Relaxed structures: Immm RbO(011) on Fd-3m Si(100)

6 cells of RbO(011) on 8 of Si(100), with [100] along [01-3]; the film is strained by +4.2% and −1.0% in the plane and −0.9% along its normal. The learned potential PET-MAD placed the film on the substrate, for up to three pairs of terminations. DFT then relaxed up to 6 Å on each side of the interface, with the rest of the substrate held and the rest of the film rigid, and the same atoms of each slab alone.

The interface (16 H, 48 O, 48 Rb and 136 Si atoms), relaxed in r2SCAN+rVV10:
248
Lattice="3.8403 7.6806 0 -11.5209 7.6806 0 0 0 56" pbc="T T F"
H -1.918 1.66 7.251
H -5.758 5.5 7.251
H -1.918 5.5 7.251
H 1.923 5.5 7.251
H -9.598 9.34 7.251
H -5.758 9.34 7.251
H -1.917 9.34 7.251
H -5.758 13.18 7.251
H -1.926 3.691 8.401
H -9.606 7.531 8.401
H -5.766 7.531 8.401
H -1.926 7.531 8.401
H 1.915 7.531 8.401
H -9.606 11.371 8.401
H -5.766 11.371 8.401
H -1.926 11.371 8.401
Si -1.92 2.223 8.625
Si -5.761 6.063 8.625
Si -1.92 6.063 8.625
Si 1.92 6.063 8.625
Si -9.601 9.904 8.625
Si -5.761 9.904 8.625
Si -1.92 9.904 8.625
Si -5.761 13.744 8.625
Si -0.001 1.896 9.916
Si -7.682 5.736 9.916
Si -3.842 5.736 9.916
Si -0.001 5.736 9.916
Si -7.682 9.576 9.916
Si -3.842 9.576 9.916
Si -0.001 9.576 9.916
Si -7.682 13.416 9.916
Si -3.84 3.818 11.273
Si 0 3.818 11.273
Si -7.68 7.658 11.273
Si -3.84 7.658 11.273
Si 0 7.658 11.273
Si -7.68 11.498 11.273
Si -3.84 11.499 11.273
Si -7.68 15.339 11.273
Si -5.761 3.842 12.629
Si -1.921 3.842 12.629
Si 1.92 3.842 12.629
Si -9.601 7.683 12.629
Si -5.761 7.683 12.629
Si -1.921 7.683 12.629
Si 1.92 7.683 12.629
Si -5.761 11.523 12.629
Si -1.92 1.92 13.983
Si -5.76 5.76 13.983
Si -1.92 5.76 13.983
Si 1.92 5.76 13.983
Si -9.601 9.601 13.983
Si -5.76 9.601 13.983
Si -1.92 9.601 13.983
Si -5.76 13.441 13.983
Si 0 1.92 15.341
Si -7.681 5.76 15.341
Si -3.84 5.76 15.341
Si 0 5.76 15.341
Si -7.681 9.601 15.341
Si -3.84 9.601 15.341
Si 0 9.601 15.341
Si -7.681 13.441 15.341
Si 0 0 16.699
Si -3.84 3.84 16.699
Si 0 3.84 16.699
Si -7.681 7.681 16.699
Si -3.84 7.681 16.699
Si 0 7.681 16.699
Si -7.681 11.521 16.699
Si -3.84 11.521 16.699
Si -5.76 3.84 18.056
Si -1.92 3.84 18.056
Si 1.92 3.84 18.056
Si -9.601 7.681 18.056
Si -5.76 7.681 18.056
Si -1.92 7.681 18.056
Si 1.92 7.681 18.056
Si -5.76 11.521 18.056
Si -1.92 1.92 19.414
Si -5.76 5.76 19.414
Si -1.92 5.76 19.414
Si 1.92 5.76 19.414
Si -9.601 9.601 19.414
Si -5.76 9.601 19.414
Si -1.92 9.601 19.414
Si -5.76 13.441 19.414
Si 0 1.92 20.772
Si -7.681 5.76 20.772
Si -3.84 5.76 20.772
Si 0 5.76 20.772
Si -7.681 9.601 20.772
Si -3.84 9.601 20.772
Si 0 9.601 20.772
Si -7.681 13.441 20.772
Si 0 0 22.13
Si -3.84 3.84 22.13
Si 0 3.84 22.13
Si -7.681 7.681 22.13
Si -3.84 7.681 22.13
Si 0 7.681 22.13
Si -7.681 11.521 22.13
Si -3.84 11.521 22.13
Si -5.76 3.84 23.487
Si -1.92 3.84 23.487
Si 1.92 3.84 23.487
Si -9.601 7.681 23.487
Si -5.76 7.681 23.487
Si -1.92 7.681 23.487
Si 1.92 7.681 23.487
Si -5.76 11.521 23.487
Si -1.92 1.92 24.845
Si -5.76 5.76 24.845
Si -1.92 5.76 24.845
Si 1.92 5.76 24.845
Si -9.601 9.601 24.845
Si -5.76 9.601 24.845
Si -1.92 9.601 24.845
Si -5.76 13.441 24.845
Si 0.004 1.991 26.201
Si -3.837 5.706 26.201
Si -7.68 5.837 26.209
Si -0.004 5.83 26.202
Si -7.674 9.544 26.203
Si -0.003 9.522 26.211
Si -3.84 9.667 26.202
Si -7.687 13.367 26.204
Si 3.832 7.682 27.438
Si -3.836 3.736 27.545
Si -3.83 7.688 27.463
Si 0.021 3.954 27.565
Si -7.694 11.412 27.587
Si -3.853 11.632 27.557
Si -7.679 7.692 27.68
Si -0.004 7.673 27.697
Si -5.761 3.857 28.924
Si -1.938 3.919 28.91
Si -9.701 7.766 28.937
Si -5.66 7.778 28.942
Si -5.733 11.42 28.948
Si -2.019 7.608 28.976
Si 2.015 7.569 28.96
Si -9.606 11.501 28.969
Si -0.989 1.937 29.689
Si -6.682 13.414 29.71
Si -4.826 5.802 29.829
Si -2.843 9.61 29.858
Si -2.528 5.719 30.333
Si 2.585 5.687 30.279
Si -10.261 9.621 30.281
Si -5.142 9.595 30.369
Rb -7.854 8.053 32.709
Rb 0.349 4.275 32.807
Rb -4.644 4.032 32.899
Rb 2.38 8.007 32.929
Rb -5.978 11.841 32.915
Rb -2.761 7.942 32.979
O -5.348 6.782 33.606
O -3.335 10.626 33.633
O -6.547 14.519 33.597
O -2.127 2.997 33.651
O -0.21 6.9 33.724
O -8.474 10.699 33.653
O -1.191 2.57 34.691
O -4.438 6.334 34.652
O -9.485 6.416 34.662
O 0.73 6.419 34.735
O -7.566 10.234 34.696
O -2.486 10.223 34.748
Rb -10.165 9.129 35.112
Rb -5.085 9.074 35.145
Rb -7.01 5.247 35.163
Rb -1.875 5.26 35.188
Rb 0.073 9.129 35.241
Rb -8.271 12.969 35.154
Rb -1.202 2.493 37.518
Rb -4.429 6.332 37.509
Rb 0.705 6.329 37.532
Rb -7.621 10.175 37.516
Rb -2.506 10.175 37.53
Rb -5.701 14.026 37.503
O -6.968 5.2 38.02
O -1.848 5.2 38.02
O -10.168 9.04 38.02
O -5.048 9.04 38.02
O 0.072 9.04 38.02
O -8.248 12.88 38.02
O -6.125 4.753 39.196
O -1.005 4.753 39.196
O -9.325 8.593 39.196
O -4.205 8.593 39.196
O 0.915 8.593 39.196
O -7.405 12.433 39.196
Rb -3.545 3.625 39.697
Rb 1.576 3.625 39.697
Rb -6.745 7.465 39.697
Rb -1.624 7.465 39.697
Rb 3.496 7.465 39.697
Rb -4.825 11.305 39.697
Rb -6.081 4.716 42.026
Rb -0.961 4.716 42.026
Rb -9.281 8.557 42.026
Rb -4.161 8.557 42.026
Rb 0.959 8.557 42.026
Rb -7.361 12.397 42.026
O -3.492 3.595 42.522
O 1.629 3.595 42.522
O -6.692 7.435 42.522
O -1.572 7.435 42.522
O 3.549 7.435 42.522
O -4.772 11.276 42.522
O -2.649 3.148 43.698
O -5.849 6.988 43.698
O -0.728 6.988 43.698
O -9.049 10.829 43.698
O -3.929 10.829 43.698
O -7.129 14.669 43.698
Rb -0.068 2.02 44.199
Rb -8.389 5.86 44.199
Rb -3.268 5.861 44.199
Rb 1.852 5.861 44.199
Rb -6.469 9.701 44.199
Rb -1.348 9.701 44.199
Rb -2.651 3.096 46.534
Rb -5.852 6.936 46.534
Rb -0.731 6.937 46.534
Rb -9.052 10.777 46.534
Rb -3.931 10.777 46.534
Rb -7.132 14.617 46.534
O -0.095 1.952 47.049
O -8.416 5.792 47.049
O -3.295 5.792 47.049
O 1.825 5.792 47.049
O -6.496 9.632 47.049
O -1.375 9.632 47.049
O -7.519 5.364 48.194
O -2.399 5.364 48.194
O -10.72 9.204 48.194
O -5.599 9.204 48.194
O -0.479 9.204 48.194
O -8.799 13.044 48.194
Rb -4.936 4.204 48.72
Rb 0.184 4.204 48.72
Rb -8.137 8.044 48.72
Rb -3.016 8.044 48.72
Rb 2.104 8.044 48.72
Rb -6.217 11.884 48.72

The strained slab of Immm RbO(011) alone (48 O and 48 Rb atoms), relaxed in r2SCAN+rVV10:
96
Lattice="3.8403 7.6806 0 -11.5209 7.6806 0 0 0 28.8" pbc="T T F"
Rb -4.713 4.161 6.547
Rb 0.413 4.169 6.547
Rb -7.909 8.009 6.548
Rb -2.792 8.001 6.547
Rb 2.332 8.008 6.547
Rb -5.989 11.85 6.548
O -2.152 3.017 7.101
O -5.358 6.851 7.103
O -0.232 6.858 7.102
O -8.552 10.701 7.104
O -3.436 10.691 7.104
O -6.632 14.541 7.103
O -1.213 2.56 8.19
O -9.533 6.402 8.191
O -4.418 6.393 8.19
O 0.706 6.401 8.191
O -7.613 10.243 8.191
O -2.497 10.233 8.19
Rb -7.013 5.261 8.742
Rb -1.89 5.267 8.741
Rb -10.209 9.111 8.742
Rb -5.093 9.102 8.742
Rb 0.031 9.108 8.741
Rb -8.289 12.952 8.743
Rb -1.258 2.497 11.062
Rb -4.458 6.336 11.062
Rb 0.662 6.337 11.062
Rb -7.658 10.178 11.062
Rb -2.538 10.177 11.062
Rb -5.738 14.018 11.062
O -7.009 5.2 11.559
O -1.888 5.2 11.559
O -10.209 9.04 11.559
O -5.088 9.04 11.559
O 0.032 9.04 11.559
O -8.289 12.88 11.559
O -6.165 4.753 12.735
O -1.045 4.753 12.735
O -9.366 8.593 12.735
O -4.245 8.593 12.735
O 0.875 8.593 12.735
O -7.446 12.433 12.735
Rb -3.585 3.625 13.236
Rb 1.535 3.625 13.236
Rb -6.785 7.465 13.236
Rb -1.665 7.465 13.236
Rb 3.455 7.465 13.236
Rb -4.865 11.306 13.236
Rb -6.122 4.716 15.564
Rb -1.001 4.717 15.564
Rb -9.322 8.557 15.564
Rb -4.202 8.557 15.564
Rb 0.919 8.557 15.564
Rb -7.402 12.397 15.564
O -3.532 3.595 16.061
O 1.588 3.595 16.061
O -6.732 7.436 16.061
O -1.612 7.436 16.061
O 3.508 7.436 16.061
O -4.812 11.276 16.061
O -2.689 3.148 17.237
O -5.889 6.989 17.237
O -0.769 6.989 17.237
O -9.09 10.829 17.237
O -3.969 10.829 17.237
O -7.169 14.669 17.237
Rb -0.109 2.02 17.738
Rb -8.429 5.861 17.738
Rb -3.309 5.861 17.738
Rb 1.812 5.861 17.738
Rb -6.509 9.701 17.738
Rb -1.389 9.701 17.738
Rb -2.692 3.096 20.073
Rb -5.892 6.937 20.073
Rb -0.772 6.937 20.073
Rb -9.092 10.777 20.073
Rb -3.972 10.777 20.073
Rb -7.172 14.617 20.073
O -0.136 1.952 20.587
O -8.456 5.792 20.587
O -3.336 5.792 20.587
O 1.785 5.792 20.587
O -6.536 9.632 20.587
O -1.416 9.632 20.587
O 0.761 1.524 21.732
O -7.56 5.364 21.732
O -2.439 5.364 21.732
O 2.681 5.364 21.732
O -5.64 9.204 21.732
O -0.519 9.204 21.732
Rb -4.977 4.204 22.259
Rb 0.143 4.204 22.259
Rb -8.177 8.044 22.259
Rb -3.057 8.044 22.259
Rb 2.063 8.044 22.259
Rb -6.257 11.885 22.259
